Relaxed point defects in Ag2HgGeS4 (Pmn21)

Each is one defect in a periodic cell, named by the atoms that it adds and removes. Nearby atoms may have rearranged, and its site needn't be the most stable one. Unless it was free, the lattice is the bulk crystal's, which may come from another functional.

S in place of one Ag atom (Ag11Ge6Hg6S25, charge +1), loosely relaxed in r2SCAN:
48
Lattice="0 7.0947 -6.6826 7.8076 0 -6.6826 -7.8076 -7.0947 -6.6826" pbc="T T T"
Ag -2.239 -1.249 -16.622
S 3.878 2.168 -14.72
S -0.049 -4.308 -14.228
S 1.87 -1.159 -14.225
S -1.754 -1.049 -14.17
S -0.016 2.741 -14.247
S -5.887 -1.189 -13.834
Hg 3.942 4.493 -13.556
Hg -3.386 -2.834 -13.518
Ge 0.056 -2.234 -13.525
Ag 1.855 1.262 -13.417
Ag -2.08 1.461 -13.422
S -6.238 0.673 -12.783
S 0.15 -2.116 -11.276
S 7.634 4.882 -11.175
S -3.82 -2.698 -10.968
S -2.123 -5.922 -10.856
S -1.958 1.161 -10.933
S 2.121 1.187 -10.91
S 5.712 1.189 -10.893
S 3.766 4.409 -10.924
S -5.73 0.911 -10.81
Ge -3.783 2.236 -10.271
Hg 0.076 2.665 -10.309
Ge -3.925 -4.767 -10.158
Ge 3.912 2.317 -10.183
Hg -0.46 -4.184 -10.078
Ag -5.84 -1.604 -9.974
Ag -1.917 -1.242 -10.002
Ag 2.242 -1.186 -10.034
Ag 2.149 6.057 -9.725
S -4.125 -4.862 -7.963
S 3.809 2.142 -7.937
S 1.853 -1.193 -7.551
S 6.028 -1.172 -7.551
S 0.04 2.775 -7.639
S -1.758 -1.12 -7.506
Hg -3.771 -2.599 -6.958
Ge 0.045 -2.254 -6.782
Ag 1.728 1.187 -6.679
Ag 5.904 1.26 -6.683
Ag -1.869 1.361 -6.713
Ge -0.061 4.772 -6.702
S 0.096 -2.091 -4.542
S -3.894 -2.79 -4.344
S 2.071 1.221 -4.2
Ag -2.072 -1.286 -3.39
Hg -0.018 2.572 -3.404

S in place of one Hg atom (Ag12Ge6Hg5S25, charge +2), loosely relaxed in r2SCAN:
48
Lattice="0 7.0947 -6.6826 7.8076 0 -6.6826 -7.8076 -7.0947 -6.6826" pbc="T T T"
S -0.008 -2.18 -17.883
Ag -2.097 -1.211 -16.66
S 3.854 2.221 -14.624
S 0.006 -4.498 -14.386
S 0.034 2.827 -14.286
S 1.847 -1.269 -14.087
S -1.83 -1.241 -14.089
Ge 0.002 -2.393 -13.94
Hg -4.077 -2.682 -13.466
Hg 4.053 4.503 -13.473
Ag 1.843 1.246 -13.43
Ag -1.843 1.291 -13.406
S -2.19 -5.966 -10.885
S -3.864 -2.68 -10.87
S -5.612 1.11 -10.886
S 5.633 1.11 -10.88
S -1.992 1.221 -10.9
S 2.073 1.162 -10.919
S 3.853 4.387 -10.896
S 0.044 -2.62 -10.659
Ge -3.93 -4.803 -10.158
Ge -3.86 2.259 -10.182
Ge 3.873 2.3 -10.156
Ag -1.985 -1.179 -10.077
Hg 0.085 2.585 -10.095
Ag -5.742 -1.204 -9.977
Ag 2.134 -1.222 -9.973
Ag 1.987 5.889 -9.998
S 0.007 -4.349 -9.775
S -3.91 -4.945 -7.907
S 3.888 2.157 -7.919
S -1.795 -1.123 -7.527
S 1.891 -1.142 -7.465
S 6.023 -1.123 -7.505
S -0.024 2.756 -7.543
S 1.809 5.95 -7.492
Hg -3.685 -2.705 -6.799
Ge 0.046 -2.113 -6.751
Ge 0.004 4.845 -6.765
Ag -1.948 1.336 -6.686
Ag 1.82 1.296 -6.675
Ag -5.959 -5.798 -6.605
Ag 5.932 1.336 -6.614
S -0.024 -2.212 -4.547
S -3.926 -2.733 -4.256
S 2.057 1.204 -4.173
Hg -0.106 2.504 -3.81
Ag -2.058 -1.309 -3.297

S in place of one Hg atom (Ag12Ge6Hg5S25, charge +1, atomic moments summing to 0.8 μB), loosely relaxed in r2SCAN:
48
Lattice="0 7.0947 -6.6826 7.8076 0 -6.6826 -7.8076 -7.0947 -6.6826" pbc="T T T"
S 0.075 -2.142 -17.884
Ag -1.993 -1.382 -16.662
S 3.873 2.11 -14.564
S 0.116 -4.47 -14.419
S -1.773 -1.16 -14.176
S 0.23 2.784 -14.225
S 1.835 -1.292 -13.929
Ge -0.032 -2.443 -13.589
Hg 3.855 4.449 -13.589
Hg -3.946 -2.454 -13.466
Ag -1.636 1.401 -13.371
Ag 1.825 1.199 -13.236
S -0.352 -2.63 -11.254
S -2.175 -5.607 -11.162
S 3.892 4.354 -10.96
S -5.471 1.033 -10.911
S -1.899 1.268 -10.853
S 3.832 -2.76 -10.838
S -3.975 -2.52 -10.82
S 5.677 1.13 -10.817
S 2.105 1.088 -10.742
S -0.498 -4.567 -10.57
Ge -3.988 -4.606 -10.099
Ge -3.806 2.213 -10.131
Ge 3.888 2.302 -10.112
Hg 0.161 2.682 -10.134
Ag 1.778 -1.541 -9.961
Ag 2.161 5.917 -9.995
Ag -2.021 -1.071 -9.909
Ag -5.787 -1.114 -9.717
S -3.796 -4.944 -7.905
S 3.85 2.317 -7.87
S 5.962 -1.221 -7.465
S 1.809 -1.149 -7.48
S -0.014 2.733 -7.515
S 1.772 5.956 -7.518
S -1.759 -1.212 -7.424
Ag 5.964 1.235 -7.044
Ge -0.001 4.82 -6.759
Hg -3.724 -2.687 -6.71
Ge 0.064 -2.309 -6.662
Ag 1.832 1.245 -6.688
Ag -1.9 1.272 -6.657
Ag -5.893 -5.822 -6.615
S 0.041 -2.093 -4.436
S 2.15 1.236 -4.175
Hg -0.08 2.567 -3.727
Ag -2.09 -1.315 -3.288

S in place of one Ge atom (Ag12Ge5Hg6S25, charge +2), loosely relaxed in r2SCAN:
48
Lattice="0 7.0947 -6.6826 7.8076 0 -6.6826 -7.8076 -7.0947 -6.6826" pbc="T T T"
S 0 -2.12 -17.937
Ag -2.075 -1.358 -16.638
S 3.776 2.121 -14.56
S 0.004 -4.35 -14.26
S 0.007 2.993 -14.292
S -1.795 -1.108 -14.165
S 1.783 -1.117 -14.18
Hg -3.84 -2.552 -13.469
Ge -0.016 -2.269 -13.47
Hg 4.38 4.254 -13.397
Ag 1.611 1.311 -13.339
Ag -1.726 1.351 -13.346
S 0.028 -2.268 -11.223
S -3.808 -2.649 -10.867
S -5.633 1.144 -10.904
S 3.823 4.376 -10.924
S -2.168 -6.004 -10.844
S 3.876 -2.66 -10.818
S 2.117 1.141 -10.849
S -2.088 1.191 -10.838
S 5.729 1.228 -10.836
Hg -0.034 -4.737 -10.674
Ge -3.893 -4.732 -10.128
Ge -3.897 2.324 -10.117
Ge 3.903 2.301 -10.106
Ag 1.966 5.927 -10.061
Ag -5.739 -1.273 -9.998
Hg 0.04 2.392 -10.023
Ag -1.878 -1.221 -9.893
Ag 1.939 -1.235 -9.865
S -3.821 -4.881 -7.882
S 3.857 2.218 -7.873
S 6.051 -1.165 -7.568
S 1.851 5.893 -7.567
S -0.07 2.712 -7.51
S -1.731 -1.253 -7.402
S 1.667 -1.25 -7.372
Ag -5.93 -5.858 -6.77
S 0.004 -2.262 -6.761
Ge 0.058 4.826 -6.799
Hg -4.193 -2.702 -6.688
Ag -2.008 1.183 -6.681
Ag 1.836 1.241 -6.683
Ag 5.914 1.285 -6.678
S 0.003 -2.265 -4.689
S 2.096 1.269 -4.165
Hg 0.008 2.669 -3.501
Ag -1.951 -1.224 -3.388

S in place of one Ge atom (Ag12Ge5Hg6S25, charge +1, atomic moments summing to 0.7 μB), loosely relaxed in r2SCAN:
48
Lattice="0 7.0947 -6.6826 7.8076 0 -6.6826 -7.8076 -7.0947 -6.6826" pbc="T T T"
S -0.001 -2.198 -17.85
Ag -2.103 -1.334 -16.64
S 3.75 2.074 -14.596
S 0.015 2.884 -14.54
S -0.06 -4.372 -14.288
S -1.796 -1.117 -14.167
S 1.814 -1.138 -14.192
Hg -3.788 -2.632 -13.495
Ge 0.011 -2.284 -13.524
Ag -1.714 1.413 -13.36
Hg 4.313 4.18 -13.401
Ag 1.536 1.288 -13.316
S 0.027 -2.265 -11.287
S -3.818 -2.669 -10.891
S 3.848 -2.674 -10.875
S -5.605 1.117 -10.939
S -2.003 1.289 -10.851
S 3.85 4.34 -10.899
S -2.131 -5.982 -10.837
S 5.662 1.111 -10.8
S 2.003 1.214 -10.827
Hg 0.033 -4.692 -10.634
Ge -3.877 2.319 -10.163
Ge -3.871 -4.739 -10.114
Ag -1.895 -1.162 -10.052
Ge 3.854 2.254 -10.115
Hg -0.005 2.836 -10.078
Ag -5.717 -1.268 -10.009
Ag 1.965 -1.174 -9.996
Ag 2.203 6.001 -9.821
S -3.868 -4.864 -7.871
S 3.783 2.161 -7.872
S -1.752 -1.191 -7.578
S 1.63 -1.33 -7.515
S -0.069 2.671 -7.465
S 6.012 -1.196 -7.431
S 1.851 5.878 -7.373
S 0.004 -2.381 -6.917
Ag -5.995 -5.813 -6.771
Hg -3.869 -2.541 -6.829
Ag 5.838 1.29 -6.661
Ge 0.033 4.764 -6.717
Ag 1.76 1.108 -6.64
Ag -2.026 1.196 -6.632
S 0.153 -1.949 -4.227
S 2.131 1.24 -4.144
Hg -0.067 2.549 -3.547
Ag -2.015 -1.375 -3.247

Ag in place of one S atom (Ag13Ge6Hg6S23, charge +1), relaxed in r2SCAN:
48
Lattice="0 7.0947 -6.6826 7.8076 0 -6.6826 -7.8076 -7.0947 -6.6826" pbc="T T T"
Ag -2.035 -1.298 -16.799
S 3.682 2.468 -14.562
S 0.083 -4.424 -14.256
S -1.791 -1.29 -14.294
S 1.799 -1.246 -14.334
Hg -3.929 -2.644 -13.601
Ge 0.032 -2.333 -13.5
Hg 3.909 4.83 -13.485
Ag 2.335 0.899 -13.218
Ag -2.404 0.73 -13.054
S -7.774 -2.206 -11.256
S 0.028 -2.137 -11.262
S -3.801 -2.729 -10.973
S 3.844 -2.669 -10.904
S 5.676 1.2 -10.856
S 3.846 4.397 -10.882
S -2.039 -5.914 -10.759
S -5.648 1.14 -10.848
S 2.056 1.229 -10.801
S -2.091 1.215 -10.686
Hg 0.141 -4.527 -10.519
Ge -3.901 -4.781 -10.155
Hg 0.021 2.759 -10.182
Ag -5.676 -1.308 -10.144
Ge 3.889 2.324 -10.098
Ge -3.911 2.367 -10.091
Ag 1.96 5.864 -10.033
Ag -2.007 -1.338 -9.875
Ag 2.058 -1.179 -9.906
Ag -1.224 -4.34 -7.994
S -3.772 -4.782 -7.887
S 3.87 2.118 -7.859
S -0.094 2.725 -7.577
S 1.716 -1.153 -7.456
S 6.05 -1.08 -7.503
S 1.828 5.901 -7.523
S -1.774 -0.995 -7.449
Ge -0.051 -2.455 -6.864
Hg -3.809 -2.327 -6.761
Ge 0.003 4.8 -6.807
Ag -5.847 -5.873 -6.687
Ag 1.727 1.268 -6.676
Ag -2.143 1.452 -6.67
Ag 5.976 1.355 -6.587
S -0.056 -2.127 -4.596
S 2.115 1.201 -4.16
Hg -0.045 2.574 -3.538
Ag -2.054 -1.227 -3.307

Ag in place of one S atom (Ag13Ge6Hg6S23, charge +3), loosely relaxed in r2SCAN:
48
Lattice="0 7.0947 -6.6826 7.8076 0 -6.6826 -7.8076 -7.0947 -6.6826" pbc="T T T"
Ag -2.096 -1.295 -16.847
S 3.832 2.233 -14.546
S 1.875 -1.21 -14.37
S -0.009 -4.415 -14.251
S -1.84 -1.182 -14.294
S -0.049 2.696 -14.06
Ge 0.027 -2.289 -13.884
Hg -4.035 -2.635 -13.615
Hg 3.999 4.544 -13.462
Ag 1.861 1.141 -13.369
Ag -1.979 1.163 -13.267
Ag -0.015 -0.517 -11.796
S -7.732 -2.22 -11.16
S -3.555 -2.758 -10.988
S 3.643 -2.74 -10.981
S -5.691 1.113 -10.868
S 3.801 4.354 -10.857
S -2.052 -5.981 -10.846
S 5.663 1.113 -10.805
S 1.977 1.252 -10.821
S -2.012 1.37 -10.771
Ag -5.476 -1.337 -10.267
Ge -3.824 -4.791 -10.086
Ge -3.953 2.318 -10.084
Ge 3.893 2.28 -10.088
Ag -2.236 -0.976 -9.969
Hg 0.115 2.942 -9.955
Ag 1.988 5.931 -10.012
Ag 2.209 -1.067 -9.911
Hg 0.037 -5.063 -9.77
S -3.913 -4.888 -7.857
S 3.891 2.136 -7.86
S 6.035 -1.195 -7.504
S -1.732 -1.094 -7.512
S -0.01 2.686 -7.462
S 1.794 5.917 -7.49
S 1.852 -1.202 -7.445
Hg -3.658 -2.586 -6.887
Ge 0.031 -2.258 -6.751
Ag -5.984 -5.856 -6.687
Ag 5.952 1.225 -6.668
Ge 0.013 4.786 -6.727
Ag 1.837 1.211 -6.64
Ag -1.973 1.317 -6.602
S -0.114 -2.023 -4.528
S 2.171 1.242 -4.155
Hg -0.038 2.474 -3.636
Ag -2.301 -1.351 -3.318

Ag in place of one S atom (Ag13Ge6Hg6S23, charge -1), loosely relaxed in r2SCAN:
48
Lattice="0 7.0947 -6.6826 7.8076 0 -6.6826 -7.8076 -7.0947 -6.6826" pbc="T T T"
S 0.004 -2.154 -17.931
Ag -2.083 -1.137 -16.772
Hg 0.336 1.591 -16.097
S 3.732 2.333 -14.623
S 0.097 -4.483 -14.319
S -1.84 -1.475 -14.293
S 1.752 -1.208 -14.16
Ag -1.08 2.493 -14.028
Hg 3.798 4.721 -13.676
Ag 1.503 1.432 -13.569
Hg -4.026 -2.786 -13.446
Ge 0.03 -2.437 -13.402
Ag -2.146 0.261 -12.683
S 0 -2.602 -11.227
S -5.373 1.032 -11.076
S -2.116 -5.923 -11.045
S 1.981 1.341 -11.039
S 3.88 4.439 -11.009
S -3.812 -2.647 -10.9
S 3.723 -2.629 -10.938
S 5.659 1.232 -10.917
S -1.871 1.491 -10.674
Ge 3.845 2.36 -10.263
Ge -3.767 -4.764 -10.189
Ge -3.873 2.39 -10.175
Hg 0.26 3.118 -10.173
Ag -1.756 -1.153 -10.102
Ag 1.661 -1.043 -10.107
Ag -5.743 -1.279 -9.953
Ag 2.181 5.95 -9.95
S 3.75 2.116 -8.026
S -3.584 -4.792 -7.931
S 1.648 -1.152 -7.578
S -1.819 -0.965 -7.569
S -0.001 2.773 -7.595
S 6.001 -1.126 -7.534
S 1.839 5.926 -7.471
Hg -3.816 -2.358 -6.856
Ag -5.705 -5.716 -6.825
Ag 5.874 1.367 -6.831
Ge -0.005 4.846 -6.799
Ge -0.147 -2.357 -6.719
Ag -2.009 1.454 -6.736
Ag 1.726 1.188 -6.596
S -0.015 -1.727 -4.492
S 2.143 1.284 -4.111
Hg -0.02 2.619 -3.533
Ag -2.239 -1.224 -3.346

Ag in place of one S atom (Ag13Ge6Hg6S23, charge -3), relaxed in r2SCAN:
48
Lattice="0 7.0947 -6.6826 7.8076 0 -6.6826 -7.8076 -7.0947 -6.6826" pbc="T T T"
S 1.909 1.418 -17.523
S 3.76 2.127 -14.7
S -1.806 -1.309 -14.593
S 1.756 -1.26 -14.626
S -0.033 -4.502 -14.399
S -0.079 2.631 -13.839
Hg -3.701 -2.612 -13.63
Ge 0.012 -2.373 -13.552
Hg 4.069 4.289 -13.597
Ag -2.089 0.966 -13.411
Ag 1.825 0.982 -13.418
S -7.714 -2.173 -11.318
Ag 0.049 -1.412 -11.306
S -3.823 -2.763 -10.992
S -1.502 0.422 -10.997
S 3.801 4.249 -10.953
S 3.654 -2.454 -10.883
S 5.773 1.187 -10.89
S -0.019 4.825 -10.915
S -1.978 -5.831 -10.767
S 2.145 1.044 -10.842
Ge -3.775 2.287 -10.456
Ag -5.496 -0.971 -10.426
Hg -0.23 2.402 -10.428
Ag 5.646 5.861 -10.417
Ge -3.833 -4.834 -10.123
Ge 3.919 2.183 -10.136
Ag 2.138 5.915 -9.977
Hg 0.243 -3.629 -9.812
Ag -2.084 -1.713 -9.543
Ag 2.074 -1.164 -9.46
S -3.899 -4.794 -7.875
S 3.852 2.098 -7.888
S -0.05 2.728 -7.667
S 6.01 -1.172 -7.482
S 1.874 5.889 -7.486
S -1.781 -1.184 -7.179
S 1.834 -1.238 -7.028
Ge 0.043 4.778 -6.858
Hg -4.156 -2.401 -6.713
Ag 1.707 1.301 -6.664
Ag -2.021 1.382 -6.732
Ag -5.945 -5.752 -6.613
Ag 5.909 1.31 -6.552
Ge -0.021 -2.385 -6.478
S 2.138 1.203 -4.174
Hg 0.019 2.68 -3.519
Ag -2.188 -1.22 -3.311

Ag in place of one S atom (Ag13Ge6Hg6S23, charge +2, atomic moments summing to 0.7 μB), loosely relaxed in r2SCAN:
48
Lattice="0 7.0947 -6.6826 7.8076 0 -6.6826 -7.8076 -7.0947 -6.6826" pbc="T T T"
Ag -2.099 -1.331 -16.894
S 3.803 2.219 -14.56
S -1.802 -1.199 -14.379
S 1.829 -1.225 -14.442
S -0.009 -4.378 -14.215
S -0.063 2.674 -14.055
Hg -3.889 -2.561 -13.693
Ge 0.029 -2.268 -13.527
Hg 4.006 4.524 -13.49
Ag 1.826 1.059 -13.368
Ag -1.971 1.047 -13.241
Ag 0.001 -0.568 -11.573
S -7.738 -2.212 -11.202
S -3.582 -2.769 -11.018
S 3.696 -2.736 -11
S -2.052 -5.976 -10.872
S -5.691 1.139 -10.898
S 3.769 4.343 -10.892
S 1.995 1.228 -10.823
S 5.699 1.156 -10.812
S -2.014 1.345 -10.753
Ag -5.498 -1.338 -10.296
Ge -3.821 -4.793 -10.1
Ge -3.95 2.326 -10.102
Ge 3.904 2.277 -10.104
Hg 0.133 2.931 -9.986
Ag 1.998 5.954 -10.005
Ag 2.275 -1.092 -9.871
Ag -2.287 -1.016 -9.93
Hg 0.031 -5.039 -9.789
S -3.856 -4.874 -7.869
S 3.865 2.162 -7.877
S 6.032 -1.195 -7.521
S -1.756 -1.11 -7.493
S -0.023 2.679 -7.49
S 1.81 5.905 -7.496
S 1.837 -1.204 -7.432
Hg -3.841 -2.502 -6.976
Ge 0.011 -2.276 -6.761
Ge 0.022 4.78 -6.757
Ag -5.961 -5.845 -6.736
Ag 5.945 1.243 -6.7
Ag 1.833 1.226 -6.634
Ag -1.993 1.318 -6.615
S -0.099 -2.026 -4.536
S 2.154 1.26 -4.156
Hg -0.004 2.561 -3.452
Ag -2.283 -1.314 -3.333

Ag in place of one S atom (Ag13Ge6Hg6S23, charge -2, atomic moments summing to 0.7 μB), relaxed in r2SCAN:
48
Lattice="0 7.0947 -6.6826 7.8076 0 -6.6826 -7.8076 -7.0947 -6.6826" pbc="T T T"
S 2.018 1.272 -17.493
S -1.816 -1.215 -14.595
S 3.839 2.101 -14.577
S 1.759 -1.228 -14.489
S -0.045 -4.382 -14.266
S -0.014 2.656 -14.007
Hg -3.725 -2.552 -13.735
Hg 4.031 4.374 -13.589
Ag -1.975 1.105 -13.523
Ge -0.056 -2.23 -13.445
Ag 1.812 1.036 -13.365
S -7.776 -2.202 -11.294
S -3.839 -2.8 -11.055
Ag -0.217 -1.269 -11.141
S -1.726 0.71 -10.998
S 3.76 4.226 -10.953
S -1.99 -5.854 -10.785
S 2.164 0.979 -10.82
S 5.795 1.175 -10.801
Ag 5.582 5.849 -10.423
Ag -5.568 -1.146 -10.307
Hg -0.033 2.434 -10.35
Ge -3.842 -4.859 -10.156
Ge -3.789 2.15 -10.235
Ge 3.927 2.178 -10.11
Hg 0.364 -3.648 -10.02
Ag 2.115 5.922 -9.962
Ag 2.219 -1.363 -9.698
Ag -2.452 -1.499 -9.533
S -3.967 -4.859 -7.909
S 3.842 2.131 -7.869
S -0.027 2.716 -7.659
S 6.015 -1.175 -7.487
S 1.842 5.91 -7.477
S -1.765 -1.162 -7.229
S 1.842 -1.233 -7.233
Hg -4.083 -2.503 -6.831
Ge 0.036 4.769 -6.835
Ag 1.726 1.253 -6.661
Ag -6.02 -5.796 -6.589
Ge 0.017 -2.386 -6.591
Ag 5.902 1.311 -6.573
Ag -1.922 1.374 -6.608
S 0.029 -2.251 -4.351
S -3.912 -2.711 -4.277
S 2.102 1.196 -4.178
Hg 0.071 2.68 -3.391
Ag -2.124 -1.268 -3.31

Ag in place of one Hg atom (Ag13Ge6Hg5S24, charge -1), relaxed in r2SCAN:
48
Lattice="0 7.0947 -6.6826 7.8076 0 -6.6826 -7.8076 -7.0947 -6.6826" pbc="T T T"
S 0.017 -2.2 -17.917
S 2.099 1.21 -17.523
Ag -2.024 -1.225 -16.68
S 3.866 2.194 -14.575
S -0.022 -4.375 -14.251
S -0.033 2.714 -14.286
S -1.78 -1.167 -14.185
S 1.827 -1.197 -14.191
Hg -3.825 -2.574 -13.49
Hg 3.951 4.51 -13.542
Ge 0.024 -2.293 -13.427
Ag 1.765 1.241 -13.364
Ag -1.899 1.291 -13.318
S 0.03 -2.255 -11.233
S -3.924 -2.721 -10.897
S 2.112 1.184 -10.853
S 3.922 4.381 -10.918
S -2.094 -5.912 -10.821
S -2.084 1.151 -10.818
S 5.72 1.179 -10.829
Ag -0.002 -4.551 -10.178
Hg -0.02 2.574 -10.208
Ge -3.884 -4.814 -10.138
Ge -3.911 2.286 -10.144
Ge 3.909 2.307 -10.13
Ag -1.98 -1.323 -10.007
Ag -5.741 -1.174 -10.016
Ag 2.037 -1.243 -10.024
Ag 2.094 5.885 -10.003
S -3.949 -4.904 -7.893
S 3.869 2.207 -7.891
S -0.018 2.704 -7.574
S -1.778 -1.179 -7.498
S 1.816 -1.217 -7.506
S 6.03 -1.166 -7.493
S 1.828 5.892 -7.497
Hg -3.855 -2.584 -6.85
Ge 0.013 -2.35 -6.779
Ge 0.023 4.781 -6.785
Ag 1.806 1.2 -6.686
Ag -1.92 1.266 -6.651
Ag -6.001 -5.853 -6.639
Ag 5.888 1.299 -6.61
S 0.036 -2.196 -4.536
S -3.882 -2.719 -4.23
S 2.088 1.195 -4.176
Hg 0.018 2.599 -3.465
Ag -2.022 -1.264 -3.307

Hg in place of one S atom (Ag12Ge6Hg7S23, charge +2), relaxed in r2SCAN:
48
Lattice="0 7.0947 -6.6826 7.8076 0 -6.6826 -7.8076 -7.0947 -6.6826" pbc="T T T"
S 0.011 -2.2 -17.921
Ag -2.074 -1.371 -16.729
S 3.69 2.398 -14.591
S 0.031 -4.432 -14.266
S -1.762 -1.26 -14.253
S 1.837 -1.296 -14.299
Hg -0.032 2.483 -14.178
Hg -3.868 -2.634 -13.506
Ge 0.043 -2.352 -13.489
Hg 4.055 4.658 -13.422
Ag -2.239 0.912 -13.201
Ag 2.238 0.88 -13.242
S 0.044 -2.247 -11.238
S -3.787 -2.708 -10.91
S 3.847 -2.656 -10.912
S -5.662 1.131 -10.863
S 5.684 1.201 -10.864
S 3.797 4.399 -10.882
S -2.123 -6.017 -10.82
S 2.044 1.23 -10.824
S -2.081 1.252 -10.778
Hg -0.024 -4.676 -10.658
Ge -3.883 -4.777 -10.137
Ag -5.696 -1.301 -10.112
Ge 3.892 2.318 -10.124
Ge -3.93 2.368 -10.136
Hg 0.012 2.686 -10.099
Ag -1.949 -1.209 -9.985
Ag 2.012 -1.168 -9.958
Ag 2.043 5.976 -9.938
S -3.853 -4.871 -7.885
S 3.89 2.169 -7.887
S -1.811 -1.091 -7.485
S 1.827 -1.141 -7.47
S 6.065 -1.124 -7.517
S -0.081 2.678 -7.537
S 1.846 5.87 -7.466
Hg -3.817 -2.587 -6.789
Ge 0.02 4.776 -6.782
Ag -5.919 -5.879 -6.692
Ge 0.002 -2.058 -6.656
Ag 1.844 1.287 -6.691
Ag -2.139 1.419 -6.663
Ag 5.949 1.297 -6.629
S -0.004 -2.091 -4.453
S 2.112 1.23 -4.179
Hg -0.017 2.589 -3.52
Ag -2.097 -1.217 -3.305

Hg in place of one S atom (Ag12Ge6Hg7S23, charge -2), loosely relaxed in r2SCAN:
48
Lattice="0 7.0947 -6.6826 7.8076 0 -6.6826 -7.8076 -7.0947 -6.6826" pbc="T T T"
S 2.024 1.178 -17.381
Ag -2.081 -1.333 -16.679
S 4.024 2.54 -14.546
S 0.106 -4.366 -14.311
S -1.784 -1.246 -14.157
S 1.837 -1.2 -14.083
S -0.095 2.57 -14.03
S 6.082 5.952 -13.999
Ag 2.08 1.344 -13.584
Hg -3.866 -2.64 -13.483
Ge 0.035 -2.333 -13.435
Ag -2.013 1.165 -13.248
S 0.109 -2.27 -11.189
S -7.675 -2.175 -11.099
S 3.997 4.367 -11.12
S 2.248 1.277 -11.045
S -0.067 4.695 -10.988
S -3.89 -2.836 -10.856
S 5.772 1.108 -10.857
S -2.037 -5.954 -10.798
S -2.194 0.97 -10.77
Ag 2.466 -1.152 -10.428
Ge 4 2.379 -10.227
Ge -3.902 -4.937 -10.122
Ge -3.911 2.219 -10.016
Hg -0.1 2.4 -10.027
Ag 2.102 5.591 -9.979
Ag -5.627 -1.243 -9.886
Hg -0.047 -4.454 -9.831
Ag -1.978 -1.439 -9.847
Hg 0.577 -0.052 -8.559
S 4.097 2.179 -7.964
S -4.031 -5.132 -7.904
Hg 3.15 -1.582 -7.558
S 1.918 5.888 -7.447
S -1.958 -1.4 -7.336
S -0.014 2.756 -7.35
Hg -3.947 -2.816 -6.9
Ag -2.049 1.085 -6.757
Ge 0.052 4.87 -6.674
Ge 0.185 -2.292 -6.631
Ag 6.184 1.258 -6.599
Ag 2.117 1.581 -6.606
Ag -6.091 -5.917 -6.489
S -3.704 -2.899 -4.315
S 2.115 1.026 -4.202
Hg -0.005 2.521 -3.642
Ag -1.999 -1.27 -3.098

Hg in place of one S atom (Ag12Ge6Hg7S23, charge -4), loosely relaxed in r2SCAN:
48
Lattice="0 7.0947 -6.6826 7.8076 0 -6.6826 -7.8076 -7.0947 -6.6826" pbc="T T T"
S 1.967 1.206 -17.328
Ag -2.056 -1.238 -16.792
S 0.148 -4.437 -14.638
S 3.984 2.479 -14.504
S -1.83 -1.229 -14.286
S 1.539 -1.219 -14.03
S -0.166 2.464 -13.823
Hg -3.877 -2.499 -13.599
Ag 2.047 1.241 -13.521
Ag -1.515 -5.722 -13.271
Ge -0.217 -2.612 -13.19
Ag -2.167 1.033 -13.195
S -7.667 -2.15 -11.124
S 4.022 4.37 -11.149
S 5.831 1.1 -10.987
S 2.362 1.213 -10.972
S -3.939 -2.824 -10.913
S -0.006 4.577 -10.905
S -1.869 -5.801 -10.782
S -2.249 0.889 -10.709
S 0.277 -1.918 -10.46
Ge 4.111 2.372 -10.26
Ge -3.819 -4.913 -10.152
Ag 2.753 -1.147 -10.187
Ge -3.929 2.193 -9.988
Hg -0.013 2.233 -9.894
Ag 2.136 5.588 -9.935
Ag -5.655 -1.246 -9.794
Ag -2.153 -1.481 -9.66
Hg 0.002 -4.217 -9.626
Hg 0.508 -0.174 -8.409
S 4.17 2.264 -8
S -4.019 -5.052 -7.937
S 6.09 -1.052 -7.351
S 1.899 6.039 -7.446
Hg 3.124 -1.58 -7.312
S 0.11 2.855 -7.291
S -2.118 -1.49 -7.124
Hg -4.334 -2.689 -6.948
Ag -1.906 1.081 -6.913
Ag 2.232 1.313 -6.777
Ge 0.062 4.977 -6.671
Ge 0.049 -2.384 -6.555
Ag -6.207 -5.723 -6.415
S -3.639 -2.977 -4.338
S 2.343 0.928 -4.339
Hg 0.195 2.415 -3.77
Ag -1.969 -1.248 -3.154

Hg in place of one S atom (Ag12Ge6Hg7S23, charge +1, atomic moments summing to 0.7 μB), relaxed in r2SCAN:
48
Lattice="0 7.0947 -6.6826 7.8076 0 -6.6826 -7.8076 -7.0947 -6.6826" pbc="T T T"
S 0.016 -2.19 -17.909
Ag -2.068 -1.365 -16.704
S 3.718 2.406 -14.594
Hg 0.014 2.324 -14.357
S 0.027 -4.436 -14.268
S 1.845 -1.317 -14.266
S -1.77 -1.276 -14.225
Hg -3.877 -2.64 -13.484
Ge 0.044 -2.363 -13.467
Hg 3.938 4.742 -13.476
Ag -2.228 0.923 -13.185
Ag 2.27 0.886 -13.232
S 0.054 -2.304 -11.222
S -2.165 -6.034 -10.87
S -3.773 -2.699 -10.892
S 3.822 -2.675 -10.938
S -5.604 1.102 -10.905
S 3.811 4.404 -10.898
S 2.025 1.244 -10.815
S 5.666 1.205 -10.849
S -2.041 1.267 -10.765
Hg -0.004 -4.755 -10.585
Ge -3.878 -4.774 -10.131
Ag -5.692 -1.299 -10.078
Ge 3.872 2.334 -10.123
Ge -3.908 2.359 -10.139
Hg 0.019 2.807 -10.134
Ag -1.906 -1.205 -9.966
Ag 2.015 -1.167 -9.938
Ag 2.068 5.98 -9.931
S -3.838 -4.863 -7.883
S 3.863 2.177 -7.889
S -1.782 -1.055 -7.471
S 1.786 -1.098 -7.454
S 6.051 -1.132 -7.506
S -0.092 2.696 -7.544
S 1.841 5.87 -7.451
Hg -3.729 -2.542 -6.835
Ge 0.009 4.779 -6.775
Ag -5.914 -5.866 -6.72
Ge -0.005 -2.238 -6.675
Ag 1.799 1.308 -6.66
Ag 5.936 1.295 -6.669
Ag -2.132 1.401 -6.657
S -0.018 -1.993 -4.428
S 2.105 1.249 -4.154
Hg -0.042 2.593 -3.523
Ag -2.16 -1.222 -3.299
